Relaxed crystal structures

Ru3Os (P63/mmc), relaxed in PBEsol:
{"group": "P6_3/mmc", "cell": {"a": 5.396, "c": 4.268}, "sites": [["Ru", "6h", 0.8327, 0.6654, 0.25], ["Os", "2c", "1/3", "2/3", 0.25]]}
